Relaxed structures from a DFT study of C on O's site next to N on O's site in HfO2 (P21/c); on the O site with 4 Hf at a mean 2.20 Å and the O site with 3 Hf at a mean 2.08 Å

They can include metastable forms, forms that only their symmetry keeps from distorting, and reference structures, such as a clean host or a free molecule. Many lattices were held, and may come from another functional. Learned potentials proposed many of the starting structures, and made any amorphous part.

A supercell with the defect (1 C, 48 Hf, 1 N and 94 O atoms, net moment 1 μB), relaxed in HSE06:
144
Lattice="-4.2489 10.3633 -5.2169 4.2489 10.3633 5.2169 11.0918 -5.1816 -5.2374" pbc="T T T"
Hf 7.675 5.402 -8.942
O 6.146 6.508 -7.977
O 6.658 3.839 -7.691
O 6.652 9.021 -7.733
O 8.446 6.054 -7.095
O 8.509 0.881 -7.043
O 3.361 6.063 -7.018
O 8.488 11.206 -7.009
Hf 5.103 10.17 -6.76
Hf 5.075 4.972 -6.728
Hf 7.331 2.357 -6.272
Hf 2.188 7.569 -6.301
Hf 7.295 7.556 -6.322
O 9.027 -1.719 -6.048
O 3.924 3.454 -6.024
O 9.019 3.471 -6.016
O 9.018 8.622 -6.033
O -1.295 8.674 -6.02
O 3.907 8.656 -6.03
O 10.892 -3.884 -5.387
O 10.859 1.262 -5.354
O 10.836 6.412 -5.361
O 5.765 11.632 -5.361
O 5.744 1.248 -5.306
O 5.736 6.443 -5.343
O 0.604 6.451 -5.341
O 10.856 11.488 -5.293
O 0.626 11.616 -5.332
N 10.764 14.17 -5.333
O 6.221 3.926 -5.092
O 1.063 9.105 -5.116
O 6.215 9.102 -5.126
O 8.065 1.713 -4.411
O 2.924 6.912 -4.418
O 8.047 6.88 -4.447
O -2.182 12.067 -4.42
O 2.936 12.087 -4.413
O 7.967 12.091 -4.36
Hf 9.764 -2.357 -4.166
Hf -0.508 7.984 -4.157
Hf 4.644 7.986 -4.153
Hf 4.67 13.167 -4.159
Hf 4.657 2.808 -4.13
Hf 9.795 2.796 -4.13
Hf 9.756 7.977 -4.143
Hf -0.466 13.165 -4.132
Hf 9.683 13.072 -3.923
Hf 6.867 0.214 -3.682
Hf 11.996 0.224 -3.705
Hf 1.753 5.405 -3.695
Hf 6.888 5.388 -3.688
Hf 11.966 5.403 -3.749
Hf 6.842 10.546 -3.695
Hf 11.989 10.549 -3.706
Hf 1.75 10.577 -3.701
Hf 6.876 15.768 -3.691
O 8.594 -0.867 -3.426
O 3.479 4.321 -3.416
O 8.613 4.298 -3.409
O -1.719 9.472 -3.429
O 3.47 9.495 -3.433
O 8.59 9.488 -3.418
O 8.546 14.649 -3.357
O 3.486 14.69 -3.435
O 5.306 1.338 -2.71
O 10.449 1.334 -2.738
O 0.189 6.529 -2.733
O 5.313 6.51 -2.73
O 10.403 6.511 -2.742
O 0.18 11.694 -2.728
O 5.303 11.686 -2.744
O 5.307 16.882 -2.728
O 10.446 11.625 -2.647
O 5.78 -1.335 -2.496
O 5.789 3.848 -2.49
O 10.957 3.849 -2.502
O 0.682 3.876 -2.503
O 0.627 9.035 -2.514
O 5.778 9.015 -2.521
O 10.897 9.012 -2.502
O 0.672 14.203 -2.496
O 5.778 14.207 -2.514
O 12.706 6.064 -1.857
O 2.504 0.883 -1.83
O 7.62 0.874 -1.811
O 2.492 6.045 -1.804
O 7.626 6.041 -1.811
O 2.483 11.209 -1.807
O 7.615 11.221 -1.805
O 2.476 16.418 -1.807
Hf 4.197 -0.219 -1.528
Hf -0.879 4.975 -1.527
Hf 4.224 4.976 -1.532
Hf 9.359 4.952 -1.537
Hf -0.924 10.141 -1.547
Hf 4.213 10.142 -1.543
Hf 9.33 10.129 -1.514
Hf -0.886 15.295 -1.506
Hf 4.207 15.343 -1.55
Hf 1.361 2.405 -1.095
Hf 6.442 2.377 -1.078
Hf 6.439 7.545 -1.092
Hf 1.323 7.564 -1.092
Hf 11.547 7.556 -1.097
Hf 1.321 12.728 -1.087
Hf 6.444 12.74 -1.105
Hf 1.23 17.908 -1.098
Hf 11.698 2.402 -1.038
C 13.779 3.374 -0.767
O 3.061 3.467 -0.799
O 8.173 3.459 -0.807
O 3.06 8.612 -0.841
O 8.158 8.621 -0.814
O 3.046 13.821 -0.841
O 4.884 11.624 -0.154
O 4.872 6.44 -0.112
O 9.989 6.437 -0.123
O 0.248 3.945 0.112
O 5.354 3.926 0.115
O 10.511 3.935 0.097
O 0.239 9.099 0.1
O 5.363 9.112 0.066
O 10.466 9.1 0.109
O 0.246 14.221 0.127
O 5.356 14.306 0.088
O 2.06 6.929 0.818
O 7.174 6.909 0.8
O 12.309 6.892 0.778
O 2.061 12.115 0.795
O 7.192 12.101 0.779
O 2.012 17.29 0.794
Hf 3.791 13.2 1.035
Hf 3.787 8.01 1.073
Hf 8.9 7.978 1.072
Hf 6.006 5.399 1.526
Hf 6.041 10.576 1.474
O 2.649 9.595 1.665
O 2.611 4.305 1.807
O 7.755 9.511 1.779
O 2.634 14.693 1.786
O 4.515 11.773 2.418
O 4.42 6.519 2.502
O 4.975 9.06 2.638
Hf 3.409 10.324 3.51
